Relaxed structures from a DFT study of an O vacancy holding one H in amorphous In-Zn oxide (In:Zn = 1:5)

They can include metastable forms and reference structures, such as a clean host or a free molecule. Learned potentials proposed many of the starting structures, and made any amorphous part.

A periodic cell (HIn12O77Zn60, charge +1), relaxed in r2SCAN:
150
Lattice="12.2209 0 0 0 12.2209 0 0 0 12.2209" pbc="T T T"
Zn 7.79 1.026 0.013
O 5.066 6.774 0.03
O 3.13 0.408 0.054
Zn 3.282 5.89 0.283
In 4.986 11.697 0.339
Zn 3.416 2.321 0.449
O 5.854 1.649 0.479
Zn 10.334 6.133 0.473
Zn 6.438 5.529 0.643
O 0.089 5.799 0.588
O 0.342 10.057 0.558
O 11.996 0.558 0.663
Zn 1.514 11.759 0.747
Zn 0.518 3.822 0.848
O 2.513 4.101 0.845
Zn 10.459 1.959 0.858
In 10.689 11.135 0.9
O 10.328 7.987 1.087
O 9.223 0.364 1.221
O 8.325 5.892 1.238
O 7.035 9.193 1.198
Zn 1.136 8.527 1.315
In 4.893 8.53 1.296
O 2.851 7.615 1.362
Zn 8.346 7.86 1.602
O 11.289 3.207 2.035
O 5.34 4.669 2.03
O 4.937 10.633 2.175
In 6.006 2.716 2.298
O 8.11 2.967 2.303
O 3.796 2.352 2.461
Zn 3.283 4.267 2.628
Zn 0.078 5.777 2.614
O 1.97 11.674 2.664
Zn 8.894 4.755 2.777
Zn 8.65 1.123 2.867
Zn 6.695 10.212 2.9
O 10.844 10.48 2.94
O 0.555 7.687 3.007
O 5.711 7.599 3.061
H 0.976 4.488 3.18
In 10.743 8.192 3.326
O 10.516 5.959 3.422
Zn 2.543 7.5 3.412
Zn 3.494 10.745 3.439
O 8.692 8.703 3.455
Zn 0.232 11.425 3.529
O 7.558 11.844 3.481
Zn 5.205 5.877 3.598
In 2.623 1.278 3.799
O 3.166 5.75 3.845
Zn 11.327 2.447 3.864
Zn 9.131 10.704 3.873
O 0.553 1.153 4.179
O 6.235 2.155 4.321
O 2.969 9.121 4.336
Zn 7.097 7.998 4.383
O 9.685 1.52 4.458
O 4.065 0.011 4.705
Zn 6.084 0.187 4.68
O 8.496 4.615 4.741
Zn 8.08 2.735 4.823
Zn 1.181 4.27 4.839
O 6.364 9.773 4.919
O 2.736 3.027 5.161
Zn 10.368 5.125 5.24
O 5.304 4.908 5.268
Zn 4.839 3.047 5.353
O 0.358 10.787 5.396
O 11.62 3.626 5.51
O 10.856 8.214 5.536
Zn 4.633 9.149 5.494
O 9.364 10.96 5.777
Zn 3.476 5.741 5.878
Zn 1.884 9.811 5.911
Zn 0.737 0.42 5.987
Zn 7.068 5.192 5.975
O 1.243 5.798 6.033
O 7.4 7.118 6.067
Zn 0.212 7.332 6.063
O 4.188 7.451 6.437
Zn 11.027 10.024 6.394
In 9.503 0.672 6.492
Zn 9.243 7.54 6.602
O 6.329 12.149 6.598
O 8.331 2.309 6.763
In 7.488 10.411 6.787
O 3.534 10.165 6.866
In 4.235 12.14 7.01
O 11.467 0.957 7.118
O 4.756 2.137 7.118
O 10.029 5.779 7.134
O 2.24 0.708 7.157
In 2.751 2.732 7.341
Zn 5.889 7.324 7.346
O 1.247 8.382 7.347
Zn 11.644 2.886 7.361
Zn 8.992 4.067 7.614
O 3.134 4.828 7.636
Zn 6.591 2.37 7.745
O 7.084 4.352 7.754
Zn 3.156 8.394 7.81
O 8.993 9.108 7.771
Zn 1.141 5.247 7.902
O 6.156 9.208 7.856
O 11.662 10.438 8.205
O 1.055 3.286 8.45
O 8.396 11.752 8.48
Zn 0.17 12.22 8.61
O 10.251 3.178 8.775
O 5.451 6.431 9.048
Zn 0.285 8.802 8.986
Zn 7.686 8.428 9.051
Zn 3.764 5.685 9.196
O 4.74 11.901 9.218
In 10.206 6.446 9.268
Zn 5.099 9.989 9.348
O 12.193 5.724 9.366
O 8.204 6.641 9.4
In 9.916 10.566 9.395
Zn 6.73 0.002 9.474
Zn 6.912 5.228 9.463
O 7.104 1.918 9.607
O 3.74 8.553 9.598
Zn 9.279 1.642 9.704
O 10.747 8.384 9.83
O 10.727 0.344 9.929
O 1.409 0.142 10.029
Zn 11.4 3.947 10.15
Zn 3.233 0.562 10.192
Zn 2.086 3.516 10.365
O 6.611 9.102 10.478
O 3.775 2.521 10.596
Zn 5.322 7.657 10.571
O 2.591 5.447 10.66
O 0.996 8.288 10.816
Zn 5.747 2.665 10.854
Zn 0.011 1.052 11.012
Zn 0.862 6.349 11.028
O 10.066 5.151 11.052
Zn 2.648 9.107 11.112
O 6.687 4.38 11.228
O 0.417 2.998 11.266
Zn 8.551 4.098 11.547
O 9.647 10.217 11.519
O 6.816 11.733 11.459
O 9.17 2.306 11.609
Zn 11.221 8.759 11.68
Zn 7.706 10.003 11.79
O 4.136 9.832 11.965

A periodic cell (HIn12O77Zn60, charge +1), relaxed in HSE06:
150
Lattice="12.2209 0 0 0 12.2209 0 0 0 12.2209" pbc="T T T"
Zn 7.763 1.064 0.036
O 5.067 6.785 0.023
O 3.122 0.402 0.061
Zn 3.283 5.896 0.273
Zn 3.468 2.317 0.443
In 4.943 11.676 0.363
O 5.808 1.703 0.478
Zn 10.347 6.136 0.471
Zn 6.416 5.511 0.616
O 0.1 5.811 0.577
O 0.322 10.051 0.58
O 11.983 0.554 0.65
Zn 10.457 1.966 0.845
Zn 0.542 3.834 0.81
O 2.533 4.098 0.829
Zn 1.495 11.767 0.769
In 10.687 11.145 0.935
O 10.322 7.975 1.107
O 9.228 0.379 1.198
O 8.314 5.871 1.22
O 7.03 9.171 1.21
Zn 1.126 8.513 1.317
In 4.894 8.519 1.3
O 2.853 7.619 1.365
Zn 8.348 7.846 1.615
O 11.314 3.224 1.991
O 5.329 4.672 2.024
O 4.924 10.625 2.183
In 5.978 2.728 2.307
O 8.07 2.961 2.319
O 3.784 2.354 2.477
Zn 3.258 4.265 2.627
Zn 0.074 5.777 2.604
O 1.962 11.673 2.681
Zn 8.608 1.103 2.83
Zn 8.869 4.763 2.774
Zn 6.676 10.204 2.904
O 0.549 7.684 3.01
O 10.837 10.483 2.959
O 5.691 7.617 3.077
H 0.979 4.471 3.181
In 10.743 8.18 3.33
O 10.514 5.956 3.411
Zn 2.542 7.513 3.415
Zn 3.486 10.744 3.449
O 8.695 8.682 3.471
O 7.571 11.823 3.49
Zn 5.186 5.882 3.582
Zn 0.236 11.412 3.572
In 2.639 1.272 3.807
Zn 11.404 2.479 3.806
O 3.154 5.753 3.843
Zn 9.117 10.653 3.906
O 0.584 1.152 4.198
O 9.731 1.573 4.333
O 6.231 2.136 4.31
Zn 7.077 8.022 4.406
O 2.961 9.129 4.359
O 4.062 0.008 4.714
Zn 6.09 0.165 4.697
O 8.497 4.613 4.734
Zn 8.072 2.744 4.772
Zn 1.199 4.275 4.864
O 6.37 9.802 4.939
O 2.745 3.022 5.17
O 5.301 4.901 5.247
Zn 10.376 5.109 5.222
Zn 4.85 3.039 5.358
O 0.343 10.797 5.445
O 11.63 3.617 5.503
O 10.861 8.212 5.518
Zn 4.637 9.174 5.522
O 9.367 11.017 5.803
Zn 3.493 5.748 5.877
Zn 1.88 9.814 5.927
Zn 0.805 0.417 6.007
Zn 7.056 5.168 5.974
O 1.239 5.81 6.039
O 7.377 7.085 6.053
Zn 0.213 7.346 6.078
In 9.674 0.755 6.262
O 4.182 7.463 6.442
Zn 10.986 9.997 6.439
Zn 9.222 7.504 6.574
O 6.331 12.181 6.623
O 8.399 2.254 6.705
O 3.532 10.187 6.885
In 7.514 10.468 6.858
In 4.248 12.15 7.031
O 11.523 0.981 7.108
O 4.774 2.14 7.122
O 10.045 5.767 7.115
O 2.288 0.731 7.177
In 2.788 2.747 7.341
Zn 5.887 7.332 7.342
Zn 11.68 2.907 7.378
O 1.232 8.399 7.37
Zn 9.015 4.045 7.575
O 3.149 4.837 7.635
Zn 6.653 2.251 7.702
O 7.109 4.273 7.723
O 9.025 9.084 7.7
Zn 3.146 8.407 7.806
O 6.167 9.207 7.835
Zn 1.16 5.253 7.904
O 11.62 10.437 8.246
O 1.093 3.299 8.437
Zn 0.124 12.212 8.63
O 8.244 11.536 8.663
O 10.261 3.186 8.767
O 5.466 6.422 9.042
Zn 7.718 8.454 9.019
Zn 0.263 8.816 9.013
Zn 3.781 5.683 9.199
In 10.203 6.463 9.248
O 4.713 11.875 9.244
O 12.182 5.743 9.346
O 8.209 6.64 9.305
Zn 5.101 9.962 9.316
Zn 6.93 5.214 9.396
In 9.9 10.574 9.451
O 7.111 1.876 9.603
O 3.755 8.526 9.592
Zn 6.678 12.184 9.596
Zn 9.256 1.678 9.712
O 10.686 0.362 9.914
O 10.72 8.386 9.857
O 1.379 0.145 10.03
Zn 11.384 3.979 10.146
Zn 3.204 0.56 10.196
Zn 2.084 3.52 10.359
O 6.641 9.105 10.46
O 3.768 2.516 10.579
Zn 5.369 7.654 10.561
O 2.587 5.457 10.65
Zn 5.749 2.679 10.826
O 0.992 8.301 10.828
Zn 12.21 1.061 11.005
O 10.055 5.191 11.033
Zn 0.86 6.362 11.003
Zn 2.668 9.084 11.097
O 0.401 3.009 11.239
O 6.689 4.393 11.184
O 9.145 2.34 11.619
Zn 8.548 4.139 11.561
O 9.651 10.225 11.567
O 6.778 11.736 11.573
Zn 11.203 8.78 11.703
Zn 7.692 10.007 11.808
O 4.135 9.811 11.985

A periodic cell (HIn12O77Zn60, net moment 1 μB), relaxed in r2SCAN:
150
Lattice="12.2209 0 0 0 12.2209 0 0 0 12.2209" pbc="T T T"
O 3.071 0.504 0.018
O 5.21 6.833 0.043
Zn 3.419 6.017 0.25
In 4.952 11.795 0.289
O 5.822 1.662 0.412
Zn 10.399 6.042 0.477
O 0.33 10.118 0.544
O 2.829 4.163 0.64
Zn 6.523 5.487 0.628
O 0.154 5.634 0.643
O 11.892 0.602 0.654
Zn 1.445 11.791 0.721
Zn 10.337 1.939 0.865
In 10.652 11.134 0.888
Zn 2.796 2.147 0.958
Zn 0.411 3.651 0.969
O 10.381 7.925 1.059
O 9.135 0.304 1.196
O 8.414 5.829 1.227
O 7.084 9.179 1.228
O 2.912 7.698 1.311
Zn 1.177 8.597 1.26
In 4.941 8.604 1.254
Zn 8.401 7.808 1.583
H 1.284 2.362 1.732
O 10.92 3.308 2.107
O 5.42 4.704 2.053
O 4.944 10.7 2.132
O 8.059 2.855 2.248
In 5.974 2.703 2.271
Zn 3.363 4.338 2.507
O 3.836 2.401 2.623
Zn 0.214 5.794 2.639
O 1.952 11.752 2.645
Zn 9.127 4.532 2.655
Zn 8.611 1.059 2.866
O 0.615 7.749 2.936
Zn 6.674 10.221 2.908
O 10.847 10.482 2.934
O 5.619 7.666 3.098
In 10.794 8.18 3.309
O 10.644 5.98 3.427
Zn 2.589 7.544 3.366
O 8.731 8.656 3.437
Zn 3.483 10.809 3.394
Zn 0.222 11.451 3.546
O 7.542 11.813 3.537
Zn 5.203 5.906 3.593
O 3.079 5.734 3.782
In 2.567 1.338 3.911
Zn 11.267 2.423 3.876
Zn 9.128 10.658 3.878
O 0.495 1.145 4.25
O 6.206 2.181 4.333
Zn 7.115 7.981 4.338
O 2.976 9.17 4.294
O 9.643 1.464 4.461
O 8.536 4.583 4.643
O 4.032 0.02 4.722
Zn 6.062 0.231 4.701
Zn 8.062 2.719 4.802
Zn 1.208 4.236 4.885
O 6.381 9.738 4.918
O 5.272 4.924 5.246
Zn 10.364 5.166 5.204
O 2.696 3.017 5.277
Zn 4.746 3.056 5.351
O 11.601 3.652 5.428
Zn 4.631 9.139 5.441
O 0.386 10.808 5.412
O 10.882 8.228 5.532
O 9.361 10.914 5.779
Zn 7.088 5.163 5.865
Zn 3.446 5.726 5.866
Zn 1.903 9.813 5.899
O 1.268 5.827 6.004
O 7.422 7.092 6.023
Zn 0.771 0.434 6.067
Zn 0.227 7.347 6.084
O 4.18 7.446 6.402
Zn 11.052 10.035 6.391
In 9.456 0.629 6.502
Zn 9.26 7.54 6.587
O 6.322 12.114 6.601
O 8.327 2.301 6.747
O 3.556 10.158 6.845
In 7.473 10.371 6.782
In 4.227 12.144 7.021
O 11.425 0.914 7.123
O 4.768 2.125 7.095
O 10.038 5.781 7.121
Zn 11.597 2.856 7.241
O 2.248 0.721 7.277
Zn 5.901 7.309 7.283
O 1.27 8.399 7.364
Zn 8.999 4.063 7.581
O 3.131 4.841 7.646
Zn 6.585 2.389 7.716
In 2.843 2.72 7.734
O 7.092 4.372 7.679
Zn 3.191 8.411 7.799
O 8.979 9.08 7.777
Zn 1.146 5.233 7.868
O 6.157 9.171 7.874
O 11.655 10.417 8.217
O 0.905 3.319 8.323
O 8.4 11.743 8.456
Zn 0.134 12.208 8.645
O 10.249 3.183 8.751
O 5.478 6.431 9
Zn 0.285 8.769 9.001
Zn 3.739 5.788 9.143
Zn 7.696 8.372 9.056
O 4.723 11.881 9.226
In 10.227 6.395 9.282
Zn 6.722 0.013 9.441
Zn 6.903 5.192 9.41
O 0.03 5.784 9.353
Zn 5.12 9.981 9.387
In 9.903 10.549 9.389
O 8.223 6.594 9.467
O 7.076 1.926 9.575
O 3.756 8.515 9.604
Zn 9.291 1.661 9.684
O 10.748 8.357 9.816
O 10.717 0.344 9.942
O 3.739 2.552 10.008
Zn 11.627 3.899 9.972
O 1.362 0.05 10.092
Zn 3.166 0.599 10.134
Zn 5.386 7.623 10.535
O 6.641 9.095 10.482
O 2.654 5.608 10.668
Zn 5.64 2.655 10.787
Zn 2.389 3.642 10.896
O 0.986 8.279 10.885
Zn 0.009 1.105 11.01
O 10.178 5.079 11.024
Zn 0.863 6.318 11.078
Zn 2.659 9.11 11.094
O 6.679 4.35 11.185
O 0.529 3.023 11.28
Zn 8.582 4.114 11.409
O 6.801 11.731 11.424
O 9.641 10.185 11.507
O 9.126 2.298 11.579
Zn 11.204 8.736 11.668
Zn 7.695 10.026 11.807
O 4.138 9.912 11.917
Zn 7.732 1.059 12.203

A periodic cell (HIn12O77Zn60, net moment 1 μB), relaxed in HSE06:
150
Lattice="12.2209 0 0 0 12.2209 0 0 0 12.2209" pbc="T T T"
O 3.083 0.489 0.019
Zn 7.726 1.069 0.007
O 5.204 6.842 0.036
Zn 3.418 6.016 0.248
In 4.948 11.779 0.299
O 5.813 1.663 0.433
Zn 10.41 6.049 0.481
O 0.318 10.115 0.545
O 11.889 0.595 0.643
O 2.824 4.159 0.64
Zn 6.503 5.485 0.622
O 0.159 5.648 0.637
Zn 1.44 11.796 0.737
Zn 10.338 1.933 0.865
In 10.656 11.138 0.894
Zn 2.824 2.142 0.956
Zn 0.42 3.657 0.963
O 10.378 7.93 1.062
O 9.147 0.305 1.197
O 8.411 5.81 1.215
O 7.084 9.166 1.22
O 2.91 7.705 1.308
Zn 1.16 8.585 1.257
In 4.944 8.597 1.256
Zn 8.404 7.8 1.586
H 1.292 2.344 1.737
O 5.406 4.695 2.045
O 10.92 3.306 2.1
O 4.946 10.694 2.131
In 5.961 2.709 2.276
O 8.038 2.843 2.255
Zn 3.333 4.329 2.517
O 3.831 2.401 2.636
Zn 0.21 5.805 2.639
Zn 9.113 4.522 2.653
O 1.949 11.752 2.653
Zn 8.589 1.045 2.86
O 0.605 7.761 2.942
Zn 6.667 10.2 2.907
O 10.845 10.485 2.931
O 5.646 7.66 3.081
In 10.789 8.177 3.311
O 10.638 5.993 3.424
Zn 2.586 7.556 3.358
O 8.736 8.65 3.438
Zn 3.484 10.814 3.391
O 7.543 11.79 3.531
Zn 5.188 5.906 3.578
Zn 0.224 11.445 3.564
O 3.099 5.753 3.777
In 2.569 1.337 3.913
Zn 11.276 2.422 3.869
Zn 9.128 10.641 3.889
O 0.511 1.147 4.255
O 6.209 2.171 4.323
O 2.984 9.176 4.299
O 9.644 1.462 4.439
Zn 7.119 7.982 4.351
O 8.537 4.574 4.643
O 4.025 0.026 4.717
Zn 6.062 0.221 4.696
Zn 8.064 2.714 4.796
Zn 1.195 4.224 4.901
O 6.389 9.732 4.927
O 5.277 4.921 5.236
Zn 10.367 5.158 5.194
O 2.7 3.013 5.276
Zn 4.757 3.054 5.35
O 11.589 3.638 5.438
O 0.383 10.809 5.429
O 10.883 8.226 5.525
Zn 4.633 9.148 5.46
O 9.359 10.93 5.789
Zn 7.086 5.156 5.864
Zn 3.45 5.73 5.861
Zn 1.912 9.821 5.897
O 1.258 5.822 6.006
O 7.417 7.077 6.025
Zn 0.774 0.434 6.072
Zn 0.232 7.353 6.09
O 4.175 7.449 6.41
Zn 11.043 10.026 6.404
In 9.485 0.644 6.451
Zn 9.254 7.532 6.59
O 6.314 12.105 6.593
O 8.343 2.284 6.741
In 7.48 10.386 6.797
O 3.56 10.174 6.85
In 4.236 12.151 7.019
O 11.424 0.913 7.119
O 4.775 2.126 7.097
O 10.048 5.783 7.118
O 2.27 0.728 7.258
Zn 11.603 2.852 7.26
Zn 5.895 7.308 7.285
O 1.26 8.412 7.369
Zn 9.007 4.066 7.575
O 3.135 4.833 7.64
Zn 6.6 2.376 7.721
In 2.846 2.72 7.695
O 7.103 4.355 7.676
Zn 3.181 8.424 7.793
O 8.988 9.084 7.76
Zn 1.15 5.217 7.867
O 6.169 9.168 7.856
O 11.633 10.416 8.236
O 0.927 3.308 8.31
O 8.367 11.701 8.481
Zn 0.109 12.204 8.657
O 10.25 3.192 8.754
O 5.48 6.433 9.01
Zn 7.709 8.379 9.045
Zn 0.275 8.779 9.013
Zn 3.765 5.74 9.146
O 4.726 11.879 9.22
O 0.023 5.783 9.345
In 10.231 6.403 9.28
Zn 5.122 9.978 9.348
Zn 6.911 5.201 9.4
O 8.234 6.593 9.418
In 9.892 10.569 9.397
Zn 6.718 0.009 9.475
O 7.079 1.918 9.584
O 3.764 8.529 9.592
Zn 9.284 1.683 9.695
O 10.739 8.351 9.823
O 10.703 0.356 9.935
O 3.743 2.558 10.019
Zn 11.605 3.92 9.99
O 1.361 0.07 10.078
Zn 3.168 0.61 10.129
Zn 5.389 7.646 10.532
O 6.653 9.107 10.461
O 2.658 5.61 10.664
Zn 5.644 2.657 10.8
Zn 2.378 3.646 10.887
O 0.989 8.287 10.89
Zn 0.012 1.107 11.007
O 10.168 5.104 11.019
Zn 0.868 6.328 11.061
Zn 2.676 9.103 11.085
O 6.684 4.357 11.177
O 0.517 3.03 11.274
Zn 8.584 4.13 11.45
O 9.644 10.204 11.508
O 6.788 11.737 11.458
O 9.118 2.31 11.59
Zn 11.192 8.757 11.668
Zn 7.687 10.029 11.808
O 4.144 9.898 11.939

A periodic cell (HIn12O77Zn60, charge -1), relaxed in r2SCAN:
150
Lattice="12.2209 0 0 0 12.2209 0 0 0 12.2209" pbc="T T T"
O 3.068 0.344 0.046
O 5.171 6.747 0.172
In 4.946 11.678 0.3
O 5.704 1.684 0.403
O 0.153 10.196 0.416
Zn 6.597 5.394 0.541
Zn 10.386 6.007 0.472
O 0.135 5.603 0.629
Zn 3.542 5.653 0.619
Zn 1.302 11.891 0.6
O 11.793 0.719 0.655
O 2.753 3.794 0.703
Zn 3.47 2.041 0.797
Zn 10.226 2.01 0.774
In 10.579 11.191 0.924
Zn 0.418 3.597 0.988
O 10.334 7.892 1.076
O 9.054 0.361 1.174
O 8.412 5.834 1.19
O 2.838 8.365 1.214
In 4.972 8.595 1.29
O 7.072 9.235 1.357
Zn 8.382 7.808 1.632
Zn 1.214 9.371 1.802
O 10.703 3.475 1.914
O 5.654 4.557 1.965
O 4.847 10.704 2.171
In 5.949 2.592 2.393
Zn 0.222 6.026 2.52
O 1.089 2.647 2.642
Zn 9.107 4.588 2.625
O 3.182 5.846 2.605
O 1.577 11.269 2.551
O 3.877 2.143 2.685
O 8.074 2.701 2.655
Zn 2.686 3.94 2.808
O 10.687 10.382 2.924
Zn 8.869 0.946 2.976
O 0.612 7.924 3.005
Zn 6.566 10.32 3.016
Zn 2.647 7.608 3.161
O 5.503 7.651 3.17
Zn 5.054 5.78 3.332
In 10.748 8.179 3.32
O 10.622 6.022 3.385
Zn 3.335 10.903 3.431
Zn 11.565 2.589 3.506
H 1.002 5.031 3.511
O 8.65 8.542 3.55
Zn 12.15 11.521 3.671
O 7.587 11.866 3.655
O 10.643 0.887 3.926
In 2.406 1.387 4.035
Zn 9.008 10.471 3.977
O 2.939 9.149 4.299
Zn 6.963 7.974 4.402
O 6.09 2.226 4.499
O 8.462 4.718 4.608
Zn 7.914 2.873 4.68
Zn 6.034 0.251 4.771
O 4.085 12.161 4.78
O 2.755 3.393 4.931
Zn 1.05 4.305 5.026
O 6.354 9.805 5.023
Zn 10.348 5.176 5.112
O 5.088 5.064 5.166
Zn 4.641 3.151 5.418
O 11.501 3.544 5.351
O 10.889 8.195 5.548
Zn 4.561 9.188 5.457
O 0.275 10.861 5.487
Zn 6.932 5.221 5.797
Zn 1.804 9.781 5.841
O 9.358 10.979 5.827
In 9.982 0.712 5.93
Zn 1.078 0.453 6.002
O 1.415 5.872 6.109
O 7.323 7.098 6.091
Zn 0.255 7.337 6.089
Zn 3.526 5.759 6.189
O 8.624 2.174 6.354
O 4.158 7.544 6.519
Zn 9.212 7.455 6.539
Zn 10.972 9.953 6.517
O 6.339 0.066 6.733
O 3.442 10.201 6.849
In 7.5 10.495 6.938
O 11.693 0.946 7.03
O 10.117 5.73 7.028
O 4.684 2.17 7.116
In 4.198 12.14 7.09
Zn 11.635 2.874 7.256
Zn 9.057 4.008 7.381
O 7.124 4.095 7.43
Zn 5.876 7.46 7.406
O 1.219 8.445 7.378
Zn 6.695 2.041 7.452
O 2.276 0.738 7.572
O 9.012 9.039 7.672
O 3.181 4.901 7.95
Zn 3.132 8.56 7.898
Zn 1.216 5.29 7.983
In 2.924 2.747 8.079
O 6.151 9.285 8.06
O 0.918 3.366 8.33
O 11.643 10.431 8.297
Zn 0.217 12.204 8.623
O 10.214 3.179 8.697
O 8.235 11.508 8.731
O 5.516 6.353 9.003
Zn 7.816 8.358 9.045
Zn 6.9 5.045 9.101
O 8.241 6.462 9.129
Zn 0.284 8.793 9.077
In 10.263 6.419 9.232
O 4.659 11.76 9.298
O 7.053 1.845 9.426
O 0.055 5.807 9.412
Zn 3.639 6.128 9.39
In 9.921 10.572 9.5
Zn 6.603 12.14 9.536
Zn 9.17 1.631 9.587
O 3.685 8.201 9.694
Zn 5.108 9.797 9.722
O 10.663 0.414 9.842
O 10.678 8.368 9.874
Zn 11.585 3.927 9.962
O 3.704 2.463 10.126
O 1.262 0.032 10.231
Zn 3.101 0.423 10.154
Zn 5.638 7.349 10.648
O 6.854 8.81 10.618
Zn 5.666 2.652 10.656
O 0.973 8.275 10.854
Zn 12.085 1.161 10.971
Zn 2.328 3.625 10.989
O 6.667 4.355 10.997
O 10.15 5.11 10.967
O 2.699 5.575 10.963
Zn 8.563 4.14 11.19
Zn 0.906 6.354 11.183
O 0.45 3.029 11.281
Zn 2.732 8.798 11.403
O 8.972 2.31 11.512
O 6.78 11.677 11.503
O 9.612 10.216 11.571
Zn 11.294 8.732 11.741
O 4.409 9.826 11.674
Zn 7.716 9.976 11.878
Zn 7.651 1.045 12.199

A periodic cell (HIn12O77Zn60, charge -1), relaxed in HSE06:
150
Lattice="12.2209 0 0 0 12.2209 0 0 0 12.2209" pbc="T T T"
O 3.076 0.338 0.039
Zn 7.645 1.046 0.003
O 5.167 6.75 0.167
In 4.931 11.654 0.293
O 5.703 1.695 0.418
O 0.148 10.204 0.413
Zn 6.574 5.39 0.546
Zn 10.385 6.009 0.479
O 0.131 5.603 0.627
Zn 3.528 5.661 0.613
Zn 1.307 11.904 0.638
O 11.793 0.714 0.651
O 2.791 3.783 0.688
Zn 3.524 2.036 0.789
Zn 10.222 1.999 0.781
In 10.588 11.19 0.932
Zn 0.405 3.601 0.986
O 10.331 7.891 1.079
O 9.065 0.352 1.171
O 8.408 5.813 1.179
O 2.843 8.37 1.211
In 4.971 8.587 1.288
O 7.067 9.218 1.346
Zn 8.386 7.8 1.634
Zn 1.206 9.369 1.793
O 10.691 3.469 1.918
O 5.677 4.551 1.993
O 4.846 10.695 2.156
In 5.947 2.593 2.41
Zn 0.205 6.034 2.518
O 1.091 2.661 2.629
Zn 9.086 4.573 2.625
O 3.182 5.849 2.599
O 1.578 11.254 2.553
O 3.885 2.128 2.686
O 8.063 2.674 2.661
Zn 2.696 3.932 2.784
O 10.69 10.38 2.923
Zn 8.861 0.921 2.972
O 0.601 7.928 2.997
Zn 6.559 10.304 3.005
Zn 2.637 7.616 3.149
O 5.512 7.652 3.155
Zn 5.045 5.786 3.335
In 10.745 8.179 3.323
O 10.615 6.033 3.383
Zn 3.342 10.903 3.433
Zn 11.571 2.585 3.503
H 1.011 5.03 3.495
O 8.652 8.544 3.545
O 7.584 11.842 3.646
Zn 12.158 11.504 3.686
O 10.636 0.888 3.925
In 2.408 1.404 4.034
Zn 9.015 10.465 3.992
O 2.935 9.152 4.303
Zn 6.963 7.98 4.405
O 6.093 2.218 4.501
O 8.463 4.701 4.605
Zn 7.916 2.86 4.685
Zn 6.043 0.243 4.782
O 4.093 12.156 4.784
O 2.763 3.398 4.908
Zn 1.061 4.31 5.02
O 6.351 9.8 5.022
Zn 10.35 5.162 5.1
O 5.086 5.065 5.17
Zn 4.642 3.15 5.413
O 11.514 3.542 5.35
O 10.891 8.192 5.535
Zn 4.553 9.199 5.47
O 0.268 10.864 5.507
Zn 6.932 5.209 5.8
Zn 1.805 9.792 5.845
O 9.351 11.003 5.835
In 10.002 0.716 5.919
Zn 1.092 0.457 6.011
O 1.406 5.871 6.113
O 7.31 7.084 6.081
Zn 0.253 7.343 6.101
Zn 3.526 5.761 6.198
O 8.644 2.161 6.349
Zn 9.2 7.438 6.534
O 4.15 7.547 6.523
Zn 10.942 9.942 6.529
O 6.341 0.056 6.744
O 3.44 10.215 6.856
In 7.501 10.49 6.943
O 11.695 0.951 7.027
O 10.125 5.73 7.018
O 4.697 2.18 7.117
In 4.207 12.145 7.082
Zn 11.653 2.874 7.263
Zn 9.069 4.01 7.373
O 7.14 4.092 7.436
Zn 5.87 7.458 7.403
O 1.206 8.457 7.386
Zn 6.699 2.044 7.459
O 2.312 0.758 7.556
O 9.012 9.035 7.632
Zn 3.121 8.566 7.889
O 3.183 4.897 7.954
Zn 1.217 5.271 7.979
O 6.156 9.278 8.046
In 2.945 2.748 8.081
O 0.943 3.356 8.328
O 11.61 10.43 8.314
Zn 0.18 12.201 8.624
O 10.225 3.19 8.696
O 8.212 11.445 8.757
O 5.52 6.359 9.013
Zn 7.83 8.374 9.03
Zn 6.91 5.064 9.098
O 8.253 6.475 9.095
Zn 0.264 8.799 9.084
In 10.259 6.426 9.234
O 4.662 11.757 9.296
O 7.063 1.838 9.433
O 0.042 5.809 9.396
Zn 3.65 6.119 9.395
In 9.919 10.6 9.527
Zn 6.604 12.143 9.549
Zn 9.18 1.671 9.608
O 3.684 8.202 9.684
Zn 5.105 9.798 9.703
O 10.65 0.426 9.85
O 10.659 8.367 9.877
Zn 11.577 3.945 9.969
Zn 3.099 0.429 10.142
O 3.706 2.47 10.121
O 1.26 0.051 10.198
Zn 5.638 7.375 10.648
O 6.862 8.823 10.6
Zn 5.676 2.66 10.66
O 0.962 8.276 10.857
Zn 12.1 1.156 10.975
Zn 2.323 3.627 10.993
O 6.676 4.363 10.995
O 10.142 5.132 10.961
O 2.687 5.581 10.96
Zn 8.568 4.153 11.236
Zn 0.895 6.354 11.17
O 0.439 3.035 11.281
Zn 2.735 8.781 11.396
O 8.964 2.319 11.53
O 6.763 11.686 11.525
O 9.612 10.228 11.582
Zn 11.282 8.742 11.741
O 4.418 9.808 11.675
Zn 7.706 9.982 11.875
